Relaxed structures from a DFT study of Ge on Si's site in Si (Fd-3m)

They can include metastable forms and reference structures, such as a clean host or a free molecule. Learned potentials proposed many of the starting structures, and made any amorphous part.

A periodic cell (GeSi255), relaxed in HSE06:
256
Lattice="-10.8781 10.8781 10.8781 10.8781 -10.8781 10.8781 10.8781 10.8781 -10.8781" pbc="T T T"
Si 9.519 9.517 -9.519
Si 10.878 8.158 -8.159
Si 8.16 10.876 -8.159
Si 9.518 6.799 -6.799
Si 6.799 9.518 -6.799
Si 10.877 5.438 -5.44
Si 8.158 8.158 -5.439
Si 5.439 10.877 -5.439
Si 4.078 4.079 -4.08
Si 9.517 4.079 -4.081
Si 14.957 4.079 -4.079
Si 6.795 6.799 -4.083
Si 12.237 6.798 -4.08
Si 4.079 9.518 -4.079
Si 9.518 9.518 -4.08
Si 6.798 12.238 -4.079
Si 4.08 14.957 -4.078
Si 5.438 2.719 -2.72
Si 16.316 2.72 -2.719
Si 2.719 5.439 -2.72
Si 8.153 5.439 -2.725
Si 13.596 5.439 -2.72
Si 5.438 8.158 -2.72
Si 10.878 8.158 -2.72
Si 2.719 10.876 -2.718
Si 8.158 10.878 -2.72
Si 5.439 13.597 -2.719
Si 2.72 16.317 -2.719
Si 4.078 1.359 -1.36
Si 9.517 1.358 -1.36
Si 14.957 1.36 -1.359
Si 1.359 4.081 -1.358
Si 6.797 4.079 -1.361
Si 12.237 4.072 -1.366
Si 4.079 6.799 -1.36
Si 9.511 6.797 -1.367
Si 1.359 9.517 -1.359
Si 6.799 9.518 -1.36
Si 4.079 12.237 -1.359
Si 1.36 14.957 -1.36
Si -0.001 0 0
Si 10.877 -0.001 0
Si 16.317 0 0
Si 2.719 2.719 0
Si 8.153 2.714 -0.001
Si 13.597 2.719 0
Si -0.001 5.44 0.001
Si 5.438 5.439 -0.001
Si 10.857 5.418 -0.021
Si 2.719 8.158 0
Si 8.158 8.157 0
Si 0 10.878 0
Si 5.439 10.878 0
Si 2.719 13.598 0
Si 0 16.318 0
Si 4.078 -1.361 1.36
Si 9.518 -1.36 1.36
Si 14.957 -1.36 1.36
Si 1.359 1.36 1.36
Si 6.795 1.356 1.36
Si 12.237 1.359 1.36
Si 17.679 1.357 1.36
Si -1.36 4.079 1.36
Si 4.079 4.079 1.36
Si 9.511 4.072 1.358
Si 14.963 4.073 1.361
Si 1.359 6.799 1.36
Si 6.797 6.798 1.359
Ge 12.237 6.8 1.36
Si -1.36 9.519 1.36
Si 4.079 9.518 1.36
Si 9.511 9.525 1.36
Si 1.359 12.238 1.36
Si 6.795 12.241 1.36
Si -1.359 14.959 1.36
Si 4.078 14.958 1.36
Si 1.359 17.677 1.36
Si 5.438 -2.72 2.72
Si 10.878 -2.72 2.719
Si 16.317 -2.72 2.719
Si 2.719 0 2.719
Si 8.158 0 2.719
Si 13.597 0 2.72
Si -0.001 2.72 2.719
Si 5.438 2.719 2.719
Si 10.878 2.719 2.719
Si 16.322 2.715 2.72
Si -2.72 5.439 2.72
Si 2.719 5.44 2.719
Si 8.158 5.439 2.718
Si 13.618 5.418 2.741
Si -0.001 8.158 2.719
Si 5.438 8.159 2.719
Si 10.856 8.18 2.741
Si -2.72 10.878 2.719
Si 2.719 10.878 2.719
Si 8.154 10.883 2.72
Si 0 13.598 2.719
Si 5.437 13.6 2.72
Si -2.72 16.317 2.719
Si 2.719 16.318 2.719
Si 4.079 -4.079 4.079
Si 9.519 -4.08 4.078
Si 14.956 -4.079 4.078
Si 1.359 -1.36 4.079
Si 6.799 -1.36 4.079
Si 12.237 -1.36 4.079
Si -1.36 1.359 4.079
Si 4.079 1.36 4.079
Si 9.518 1.359 4.079
Si 14.957 1.359 4.08
Si -4.079 4.079 4.08
Si 1.359 4.08 4.078
Si 6.799 4.079 4.079
Si 12.238 4.072 4.085
Si -1.36 6.799 4.08
Si 4.079 6.799 4.079
Si 9.511 6.799 4.085
Si -4.08 9.518 4.079
Si 1.36 9.517 4.078
Si 6.797 9.519 4.079
Si -1.36 12.238 4.079
Si 4.078 12.238 4.079
Si -4.08 14.957 4.079
Si 1.359 14.957 4.079
Si 5.439 -5.439 5.439
Si 10.878 -5.439 5.439
Si 2.719 -2.719 5.439
Si 8.16 -2.72 5.437
Si 13.597 -2.72 5.439
Si 0 0 5.439
Si 5.439 0 5.438
Si 10.878 0 5.439
Si -2.719 2.719 5.44
Si 2.719 2.721 5.437
Si 8.158 2.72 5.439
Si 13.598 2.715 5.444
Si -5.434 5.439 5.444
Si 0 5.439 5.439
Si 5.439 5.439 5.439
Si 10.878 5.439 5.439
Si -2.72 8.158 5.439
Si 2.719 8.158 5.439
Si 8.153 8.159 5.444
Si -5.44 10.878 5.439
Si 0 10.876 5.437
Si 5.438 10.878 5.439
Si -2.72 13.597 5.438
Si 2.719 13.598 5.439
Si 9.518 -6.798 6.799
Si 6.801 -4.079 6.796
Si 12.237 -4.079 6.799
Si 4.079 -1.359 6.798
Si 9.518 -1.36 6.799
Si 1.359 1.363 6.795
Si 6.798 1.36 6.799
Si 12.237 1.357 6.802
Si -1.36 4.079 6.799
Si 4.079 4.08 6.798
Si 9.518 4.079 6.798
Si -4.076 6.799 6.802
Si 1.359 6.799 6.799
Si 6.795 6.799 6.802
Si 12.238 6.799 6.8
Si -6.799 9.518 6.799
Si -1.36 9.518 6.798
Si 4.079 9.518 6.799
Si 9.518 9.519 6.8
Si -4.08 12.238 6.799
Si 1.359 12.235 6.796
Si 6.798 12.238 6.799
Si 10.877 -8.156 8.161
Si 8.158 -5.439 8.159
Si 5.443 -2.719 8.154
Si 10.877 -2.72 8.159
Si 2.72 0.005 8.154
Si 8.159 0 8.158
Si 0 2.719 8.159
Si 5.439 2.72 8.158
Si 10.878 2.72 8.159
Si -2.718 5.439 8.161
Si 2.719 5.439 8.158
Si 8.158 5.439 8.158
Si -5.439 8.158 8.159
Si 0 8.158 8.159
Si 5.437 8.159 8.16
Si 10.877 8.159 8.159
Si -8.159 10.878 8.159
Si -2.72 10.877 8.158
Si 2.719 10.878 8.159
Si 8.158 10.878 8.159
Si -0.001 13.592 8.153
Si 9.518 -9.518 9.519
Si 6.798 -6.799 9.518
Si 4.085 -4.079 9.512
Si 9.518 -4.079 9.519
Si 1.36 -1.354 9.511
Si 6.799 -1.359 9.518
Si -1.36 1.359 9.518
Si 4.079 1.361 9.518
Si 9.518 1.36 9.518
Si -4.079 4.079 9.519
Si 1.36 4.079 9.518
Si 6.799 4.08 9.518
Si -6.799 6.799 9.519
Si -1.359 6.799 9.52
Si 4.078 6.799 9.519
Si 9.518 6.799 9.518
Si -9.519 9.518 9.518
Si -4.08 9.518 9.519
Si 1.359 9.518 9.518
Si 6.798 9.518 9.518
Si 8.158 -8.159 10.878
Si 5.439 -5.439 10.879
Si 2.741 -2.698 10.857
Si 8.158 -2.719 10.878
Si 0 0 10.878
Si 5.444 0.005 10.878
Si -2.72 2.719 10.878
Si 2.72 2.72 10.878
Si 8.16 2.722 10.878
Si -5.439 5.439 10.878
Si 0 5.439 10.879
Si 5.439 5.439 10.878
Si -8.16 8.158 10.878
Si -2.72 8.158 10.878
Si 2.719 8.158 10.879
Si 8.158 8.159 10.878
Si -5.442 10.876 10.878
Si 6.799 -4.079 12.238
Si 4.086 -1.353 12.237
Si 1.36 1.361 12.238
Si 6.802 1.363 12.238
Si -1.36 4.079 12.238
Si 4.079 4.08 12.238
Si -4.08 6.799 12.238
Si 1.359 6.799 12.238
Si 6.798 6.799 12.238
Si 5.439 -2.72 13.597
Si 2.719 0 13.597
Si -0.001 2.72 13.598
Si 5.439 2.72 13.597
Si -2.72 5.439 13.598
Si 2.718 5.439 13.597
Si 4.086 -4.08 14.965
Si 1.359 -1.353 14.964
Si -1.361 1.361 14.958
Si 4.079 1.36 14.957
Si -4.08 4.08 14.958
Si 1.359 4.079 14.958
Si 2.719 -2.72 16.318
Si -0.001 0.005 16.322
Si -2.72 2.72 16.318
Si 2.719 2.719 16.317
Si 5.436 5.439 16.315
Si 1.359 1.363 17.68

A periodic cell (GeSi255), relaxed in DD-r2SCAN (8.5% exact exchange):
256
Lattice="-10.8755 10.8755 10.8755 10.8755 -10.8755 10.8755 10.8755 10.8755 -10.8755" pbc="T T T"
Si 9.517 9.515 -9.516
Si 10.875 8.156 -8.156
Si 8.158 10.874 -8.156
Si 9.515 6.797 -6.797
Si 6.797 9.516 -6.797
Si 10.875 5.437 -5.438
Si 8.156 8.156 -5.438
Si 5.438 10.875 -5.437
Si 4.077 4.078 -4.079
Si 9.515 4.078 -4.079
Si 14.953 4.078 -4.078
Si 6.794 6.797 -4.081
Si 12.234 6.797 -4.079
Si 4.078 9.516 -4.078
Si 9.516 9.516 -4.078
Si 6.797 12.235 -4.078
Si 4.078 14.953 -4.077
Si 5.436 2.718 -2.719
Si 16.312 2.719 -2.718
Si 2.718 5.438 -2.719
Si 8.151 5.437 -2.723
Si 13.593 5.438 -2.719
Si 5.437 8.156 -2.719
Si 10.875 8.156 -2.719
Si 2.718 10.874 -2.717
Si 8.156 10.875 -2.718
Si 5.438 13.594 -2.718
Si 2.719 16.313 -2.718
Si 4.077 1.359 -1.359
Si 9.515 1.358 -1.36
Si 14.953 1.36 -1.359
Si 1.359 4.079 -1.358
Si 6.796 4.078 -1.36
Si 12.234 4.072 -1.365
Si 4.078 6.797 -1.359
Si 9.509 6.796 -1.365
Si 1.359 9.515 -1.358
Si 6.797 9.516 -1.359
Si 4.078 12.235 -1.359
Si 1.359 14.954 -1.359
Si -0.001 0 0
Si 5.435 -0.002 0
Si 10.875 0 0
Si 16.313 0 0
Si 2.718 2.719 0
Si 8.151 2.714 -0.001
Si 13.593 2.718 0.001
Si -0.001 5.438 0.001
Si 5.437 5.437 0
Si 10.855 5.418 -0.019
Si 2.718 8.156 0.001
Si 8.156 8.156 0.001
Si 0 10.876 0
Si 5.437 10.875 0
Si 2.718 13.594 0
Si 0 16.314 0
Si 4.077 -1.361 1.36
Si 9.515 -1.36 1.36
Si 14.953 -1.36 1.36
Si 1.359 1.359 1.36
Si 6.794 1.357 1.36
Si 12.234 1.358 1.36
Si 17.675 1.357 1.36
Si -1.36 4.078 1.36
Si 4.078 4.078 1.36
Si 9.509 4.072 1.359
Si 14.959 4.072 1.36
Si 1.359 6.797 1.36
Si 6.796 6.797 1.36
Ge 12.234 6.797 1.36
Si -1.36 9.516 1.36
Si 4.078 9.516 1.36
Si 9.51 9.522 1.36
Si 1.359 12.235 1.36
Si 6.794 12.238 1.36
Si -1.359 14.955 1.36
Si 4.077 14.955 1.36
Si 1.359 17.673 1.36
Si 5.437 -2.719 2.719
Si 10.875 -2.719 2.719
Si 16.313 -2.719 2.719
Si 2.718 0 2.719
Si 8.156 0 2.719
Si 13.594 0 2.719
Si -0.001 2.719 2.719
Si 5.437 2.719 2.719
Si 10.875 2.718 2.719
Si 16.317 2.714 2.72
Si -2.719 5.437 2.719
Si 2.718 5.438 2.719
Si 8.156 5.438 2.719
Si 13.613 5.418 2.739
Si -0.001 8.156 2.719
Si 5.437 8.157 2.719
Si 10.855 8.176 2.739
Si -2.719 10.876 2.719
Si 2.718 10.876 2.719
Si 8.152 10.88 2.72
Si -0.001 13.594 2.719
Si 5.435 13.596 2.719
Si -2.719 16.313 2.719
Si 2.718 16.314 2.719
Si 4.078 -4.078 4.078
Si 9.517 -4.078 4.078
Si 14.952 -4.078 4.077
Si 1.359 -1.359 4.078
Si 6.797 -1.36 4.078
Si 12.234 -1.36 4.079
Si -1.36 1.359 4.079
Si 4.078 1.36 4.078
Si 9.516 1.36 4.078
Si 14.954 1.358 4.079
Si -4.078 4.078 4.079
Si 1.359 4.079 4.077
Si 6.797 4.078 4.078
Si 12.235 4.072 4.085
Si -1.36 6.797 4.079
Si 4.078 6.797 4.079
Si 9.51 6.798 4.084
Si -4.079 9.516 4.078
Si 1.359 9.515 4.078
Si 6.796 9.517 4.079
Si -1.36 12.235 4.078
Si 4.077 12.235 4.079
Si -4.079 14.954 4.078
Si 1.359 14.954 4.078
Si 5.437 -5.438 5.438
Si 10.875 -5.438 5.438
Si 16.311 -5.438 5.436
Si 2.719 -2.719 5.438
Si 8.158 -2.719 5.436
Si 13.594 -2.719 5.438
Si 0 0 5.438
Si 5.438 0 5.437
Si 10.875 0 5.438
Si -2.719 2.718 5.438
Si 2.718 2.721 5.436
Si 8.156 2.719 5.438
Si 13.595 2.714 5.443
Si -5.434 5.437 5.443
Si 0 5.438 5.438
Si 5.437 5.438 5.438
Si 10.875 5.438 5.438
Si -2.719 8.156 5.438
Si 2.718 8.157 5.438
Si 8.152 8.157 5.442
Si -5.439 10.875 5.438
Si -0.001 10.874 5.436
Si 5.436 10.876 5.438
Si -2.72 13.594 5.437
Si 2.718 13.594 5.438
Si 9.516 -6.797 6.798
Si 6.799 -4.078 6.795
Si 12.234 -4.078 6.797
Si 4.078 -1.359 6.796
Si 9.516 -1.359 6.797
Si 1.359 1.362 6.795
Si 6.797 1.36 6.797
Si 12.234 1.357 6.8
Si -1.36 4.078 6.798
Si 4.078 4.079 6.797
Si 9.516 4.078 6.797
Si -4.076 6.797 6.8
Si 1.359 6.797 6.797
Si 6.794 6.797 6.8
Si 12.234 6.797 6.798
Si -6.798 9.516 6.797
Si -1.36 9.516 6.797
Si 4.077 9.516 6.798
Si 9.515 9.517 6.798
Si -4.079 12.235 6.797
Si 1.359 12.232 6.795
Si 6.796 12.235 6.798
Si 10.875 -8.155 8.159
Si 8.156 -5.438 8.157
Si 5.442 -2.718 8.152
Si 10.875 -2.719 8.157
Si 2.719 0.005 8.152
Si 8.157 0 8.156
Si 0 2.719 8.157
Si 5.438 2.72 8.156
Si 10.875 2.719 8.157
Si -2.718 5.438 8.159
Si 2.718 5.438 8.157
Si 8.156 5.438 8.157
Si -5.438 8.156 8.157
Si -0.001 8.156 8.157
Si 5.435 8.157 8.159
Si 10.875 8.157 8.157
Si -8.157 10.876 8.157
Si -2.72 10.875 8.156
Si 2.718 10.875 8.157
Si 8.156 10.876 8.158
Si -0.001 13.59 8.152
Si 9.516 -9.516 9.517
Si 6.796 -6.797 9.517
Si 4.084 -4.078 9.51
Si 9.516 -4.078 9.516
Si 1.36 -1.353 9.51
Si 6.798 -1.359 9.516
Si -1.36 1.359 9.516
Si 4.078 1.36 9.516
Si 9.516 1.36 9.516
Si -4.079 4.078 9.517
Si 1.359 4.078 9.516
Si 6.797 4.079 9.516
Si -6.798 6.797 9.516
Si -1.359 6.797 9.517
Si 4.077 6.797 9.517
Si 9.515 6.797 9.516
Si -9.517 9.516 9.516
Si -4.079 9.516 9.516
Si 1.359 9.516 9.516
Si 6.796 9.516 9.517
Si 8.156 -8.157 10.876
Si 5.438 -5.437 10.876
Si 2.738 -2.699 10.856
Si 8.156 -2.719 10.875
Si 0 0 10.876
Si 5.442 0.005 10.875
Si -2.719 2.719 10.876
Si 2.719 2.719 10.875
Si 8.158 2.721 10.876
Si -5.438 5.438 10.876
Si 0 5.438 10.876
Si 5.437 5.438 10.876
Si -8.158 8.156 10.876
Si -2.719 8.156 10.876
Si 2.718 8.157 10.876
Si 8.156 8.157 10.876
Si 6.798 -4.078 12.235
Si 4.084 -1.353 12.234
Si 1.359 1.36 12.235
Si 6.8 1.362 12.235
Si -1.36 4.078 12.235
Si 4.078 4.078 12.235
Si -4.079 6.797 12.235
Si 1.359 6.797 12.235
Si 6.797 6.797 12.235
Si 5.438 -2.719 13.594
Si 2.718 0 13.594
Si -0.001 2.719 13.595
Si 5.437 2.719 13.594
Si -2.719 5.438 13.595
Si 2.718 5.438 13.594
Si 4.084 -4.079 14.96
Si 1.358 -1.353 14.96
Si -1.361 1.36 14.955
Si 4.078 1.359 14.954
Si -4.079 4.079 14.954
Si 1.359 4.078 14.954
Si 2.718 -2.719 16.314
Si -0.001 0.005 16.318
Si -2.72 2.72 16.314
Si 2.718 2.719 16.313
Si 1.359 1.362 17.676

A periodic cell (GeSi255), relaxed in r2SCAN:
256
Lattice="-10.8885 10.8885 10.8885 10.8885 -10.8885 10.8885 10.8885 10.8885 -10.8885" pbc="T T T"
Si 9.528 9.526 -9.527
Si 10.888 8.166 -8.166
Si 8.168 10.887 -8.166
Si 9.527 6.805 -6.805
Si 6.805 9.527 -6.805
Si 10.888 5.444 -5.444
Si 8.166 8.166 -5.444
Si 5.444 10.888 -5.444
Si 4.082 4.083 -4.083
Si 9.526 4.082 -4.084
Si 14.971 4.083 -4.083
Si 6.802 6.805 -4.086
Si 12.249 6.805 -4.084
Si 4.083 9.527 -4.083
Si 9.527 9.527 -4.083
Si 6.805 12.249 -4.083
Si 4.083 14.971 -4.082
Si 5.443 2.722 -2.722
Si 16.332 2.722 -2.722
Si 2.721 5.444 -2.722
Si 8.161 5.444 -2.727
Si 13.609 5.445 -2.722
Si 5.444 8.166 -2.722
Si 10.888 8.166 -2.722
Si 2.722 10.887 -2.72
Si 8.166 10.888 -2.722
Si 5.444 13.61 -2.721
Si 2.722 16.332 -2.722
Si 4.082 1.361 -1.361
Si 9.526 1.36 -1.362
Si 14.971 1.361 -1.361
Si 1.361 4.084 -1.36
Si 6.804 4.082 -1.362
Si 12.248 4.077 -1.367
Si 4.082 6.805 -1.361
Si 9.521 6.804 -1.367
Si 1.36 9.526 -1.36
Si 6.805 9.527 -1.361
Si 4.083 12.249 -1.36
Si 1.361 14.972 -1.361
Si -0.001 0 0
Si 5.442 -0.002 0
Si 10.888 0 0
Si 16.332 0 0
Si 2.721 2.722 0
Si 8.161 2.717 -0.001
Si 13.609 2.722 0.001
Si -0.001 5.445 0.001
Si 5.443 5.444 0
Si 10.868 5.424 -0.02
Si 2.722 8.166 0.001
Si 8.165 8.166 0.001
Si 0 10.888 0
Si 5.444 10.888 0
Si 2.722 13.611 0
Si 0 16.333 0
Si 4.082 -1.362 1.361
Si 9.527 -1.361 1.361
Si 14.971 -1.361 1.361
Si 1.36 1.361 1.361
Si 6.802 1.358 1.361
Si 12.249 1.36 1.361
Si 17.696 1.358 1.361
Si -1.362 4.083 1.361
Si 4.082 4.083 1.361
Si 9.521 4.077 1.36
Si 14.977 4.077 1.362
Si 1.36 6.805 1.361
Si 6.804 6.805 1.361
Ge 12.249 6.805 1.361
Si -1.362 9.527 1.361
Si 4.083 9.527 1.361
Si 9.521 9.533 1.362
Si 1.36 12.25 1.361
Si 6.802 12.252 1.361
Si -1.361 14.973 1.361
Si 4.082 14.973 1.361
Si 1.36 17.694 1.361
Si 5.444 -2.722 2.722
Si 10.888 -2.722 2.722
Si 16.332 -2.722 2.722
Si 2.721 0 2.722
Si 8.166 0 2.722
Si 13.61 0 2.723
Si -0.001 2.722 2.722
Si 5.444 2.722 2.722
Si 10.888 2.722 2.722
Si 16.337 2.718 2.723
Si -2.722 5.444 2.723
Si 2.722 5.445 2.722
Si 8.165 5.445 2.722
Si 13.63 5.424 2.742
Si -0.001 8.166 2.722
Si 5.443 8.167 2.723
Si 10.868 8.186 2.742
Si -2.723 10.888 2.722
Si 2.721 10.888 2.722
Si 8.161 10.893 2.723
Si -0.001 13.611 2.722
Si 5.442 13.612 2.722
Si -2.723 16.333 2.722
Si 2.721 16.333 2.722
Si 4.083 -4.083 4.083
Si 9.528 -4.083 4.082
Si 14.97 -4.083 4.082
Si 1.361 -1.361 4.083
Si 6.805 -1.361 4.083
Si 12.249 -1.361 4.083
Si -1.361 1.361 4.083
Si 4.083 1.361 4.083
Si 9.527 1.361 4.083
Si 14.972 1.36 4.084
Si -4.083 4.083 4.084
Si 1.36 4.084 4.082
Si 6.805 4.083 4.083
Si 12.25 4.077 4.089
Si -1.362 6.805 4.083
Si 4.083 6.805 4.083
Si 9.521 6.806 4.089
Si -4.084 9.527 4.083
Si 1.361 9.526 4.082
Si 6.804 9.528 4.084
Si -1.362 12.249 4.083
Si 4.082 12.25 4.083
Si -4.084 14.972 4.083
Si 1.36 14.972 4.083
Si 5.444 -5.444 5.444
Si 10.888 -5.444 5.444
Si 16.33 -5.444 5.443
Si 2.722 -2.722 5.444
Si 8.168 -2.722 5.443
Si 13.61 -2.722 5.444
Si 0 0 5.444
Si 5.444 0 5.444
Si 10.888 0 5.444
Si -2.722 2.722 5.445
Si 2.722 2.724 5.443
Si 8.166 2.722 5.444
Si 13.611 2.718 5.449
Si -5.44 5.444 5.449
Si 0 5.444 5.444
Si 5.444 5.444 5.444
Si 10.888 5.445 5.445
Si -2.723 8.166 5.444
Si 2.721 8.166 5.444
Si 8.161 8.167 5.449
Si -5.445 10.888 5.444
Si -0.001 10.887 5.443
Si 5.443 10.889 5.445
Si -2.723 13.61 5.444
Si 2.721 13.611 5.444
Si 9.527 -6.805 6.806
Si 6.808 -4.083 6.803
Si 12.249 -4.083 6.806
Si 4.083 -1.36 6.804
Si 9.527 -1.361 6.805
Si 1.361 1.364 6.803
Si 6.805 1.361 6.805
Si 12.249 1.358 6.808
Si -1.361 4.083 6.806
Si 4.083 4.084 6.805
Si 9.527 4.083 6.805
Si -4.081 6.805 6.808
Si 1.361 6.805 6.805
Si 6.802 6.805 6.808
Si 12.249 6.805 6.806
Si -6.806 9.527 6.805
Si -1.362 9.527 6.805
Si 4.082 9.527 6.806
Si 9.526 9.528 6.807
Si -4.084 12.249 6.805
Si 1.36 12.247 6.803
Si 6.804 12.25 6.806
Si 10.888 -8.164 8.168
Si 8.166 -5.444 8.167
Si 5.448 -2.721 8.162
Si 10.888 -2.722 8.167
Si 2.722 0.005 8.162
Si 8.167 0 8.166
Si 0 2.722 8.167
Si 5.444 2.723 8.166
Si 10.888 2.722 8.167
Si -2.721 5.444 8.168
Si 2.722 5.444 8.167
Si 8.166 5.444 8.167
Si -5.445 8.166 8.167
Si -0.001 8.166 8.167
Si 5.442 8.167 8.168
Si 10.888 8.167 8.167
Si -8.167 10.888 8.167
Si -2.723 10.888 8.166
Si 2.721 10.888 8.167
Si 8.165 10.889 8.167
Si -0.001 13.606 8.162
Si 9.527 -9.527 9.528
Si 6.805 -6.805 9.528
Si 4.089 -4.082 9.522
Si 9.527 -4.083 9.528
Si 1.361 -1.355 9.521
Si 6.806 -1.36 9.527
Si -1.361 1.361 9.528
Si 4.083 1.362 9.527
Si 9.527 1.361 9.528
Si -4.083 4.083 9.528
Si 1.361 4.083 9.528
Si 6.805 4.084 9.528
Si -6.806 6.805 9.528
Si -1.361 6.805 9.529
Si 4.082 6.805 9.529
Si 9.527 6.805 9.528
Si -9.528 9.527 9.528
Si -4.084 9.527 9.528
Si 1.36 9.527 9.528
Si 6.804 9.527 9.528
Si 8.166 -8.166 10.889
Si 5.444 -5.444 10.889
Si 2.742 -2.702 10.869
Si 8.166 -2.722 10.888
Si 0 0 10.889
Si 5.448 0.005 10.888
Si -2.723 2.722 10.889
Si 2.722 2.722 10.888
Si 8.168 2.724 10.889
Si -5.445 5.444 10.889
Si 0 5.444 10.889
Si 5.444 5.444 10.889
Si -8.167 8.166 10.889
Si -2.723 8.166 10.889
Si 2.721 8.166 10.889
Si 8.166 8.166 10.889
Si 6.806 -4.083 12.25
Si 4.089 -1.355 12.249
Si 1.36 1.362 12.25
Si 6.808 1.364 12.25
Si -1.362 4.083 12.25
Si 4.083 4.083 12.25
Si -4.084 6.805 12.25
Si 1.36 6.805 12.25
Si 6.805 6.805 12.25
Si 5.444 -2.723 13.61
Si 2.721 0 13.61
Si -0.001 2.722 13.611
Si 5.444 2.722 13.611
Si -2.723 5.444 13.611
Si 2.721 5.444 13.61
Si 4.089 -4.084 14.978
Si 1.36 -1.355 14.978
Si -1.362 1.362 14.973
Si 4.082 1.361 14.972
Si -4.084 4.084 14.972
Si 1.36 4.083 14.972
Si 2.721 -2.723 16.333
Si -0.001 0.005 16.338
Si -2.723 2.723 16.333
Si 2.721 2.722 16.333
Si 1.36 1.364 17.697
